Relaxed structures: Cs2GeCS

Films of Cs2GeCS with (11-20) faces were cut to different thicknesses. Each has the bulk's composition, and bare surfaces. Indices refer to the conventional cell of the ordered crystal (P-6m2). The in-plane lattice was held at the bulk's, and all atoms relaxed.

The (11-20) surface of Cs2GeCS (P-6m2), 3.6 Å film, relaxed in PBEsol (VASP) (doubtful: the cells may differ in a second way, such as a distortion that only some of them made, so their differences needn't come from the stated change):
10
Lattice="11.9373 0 0 0 6.1756 0 0 0 14.7866" pbc="T T F"
Cs 1.85 1.667 5.974
Cs 10.087 1.667 5.974
S 0 4.751 6.017
C 5.969 1.459 6.588
Ge 5.969 5.896 7.029
Ge 5.969 2.808 7.758
C 5.969 4.546 8.199
S 0 1.663 8.77
Cs 1.85 4.755 8.813
Cs 10.087 4.755 8.813

The (11-20) surface of Cs2GeCS (P-6m2), 5.4 Å film, relaxed in PBEsol (VASP) (doubtful: the cells may differ in a second way, such as a distortion that only some of them made, so their differences needn't come from the stated change):
15
Lattice="11.9373 0 0 0 6.1756 0 0 0 16.5732" pbc="T T F"
S 0 3.564 5.447
Cs 1.852 0.465 5.454
Cs 10.086 0.465 5.454
Ge 5.969 1.407 6.542
C 5.969 3.112 7.579
S 0 0.456 8.287
C 5.969 0.516 8.287
Cs 1.824 3.51 8.287
Cs 10.114 3.51 8.287
Ge 5.969 4.862 8.287
C 5.969 3.112 8.994
Ge 5.969 1.407 10.032
Cs 1.852 0.465 11.119
Cs 10.086 0.465 11.119
S 0 3.564 11.126

The (11-20) surface of Cs2GeCS (P-6m2), 7.1 Å film, relaxed in PBEsol (VASP) (doubtful: the cells may differ in a second way, such as a distortion that only some of them made, so their differences needn't come from the stated change):
20
Lattice="11.9373 0 0 0 6.1756 0 0 0 18.3598" pbc="T T F"
S 0 3.995 4.938
Cs 1.864 0.87 4.954
Cs 10.073 0.87 4.954
Ge 5.969 0.89 6.749
C 5.969 2.66 7.156
S 0 0.795 7.727
Cs 1.856 3.882 7.771
Cs 10.082 3.882 7.771
Ge 5.969 4.005 8.426
C 5.969 5.944 8.385
Ge 5.969 0.917 9.934
C 5.969 2.856 9.975
Cs 1.856 0.794 10.589
Cs 10.082 0.794 10.589
S 0 3.883 10.633
C 5.969 5.748 11.204
Ge 5.969 3.977 11.611
S 0 0.907 13.422
Cs 1.864 3.958 13.406
Cs 10.073 3.958 13.406
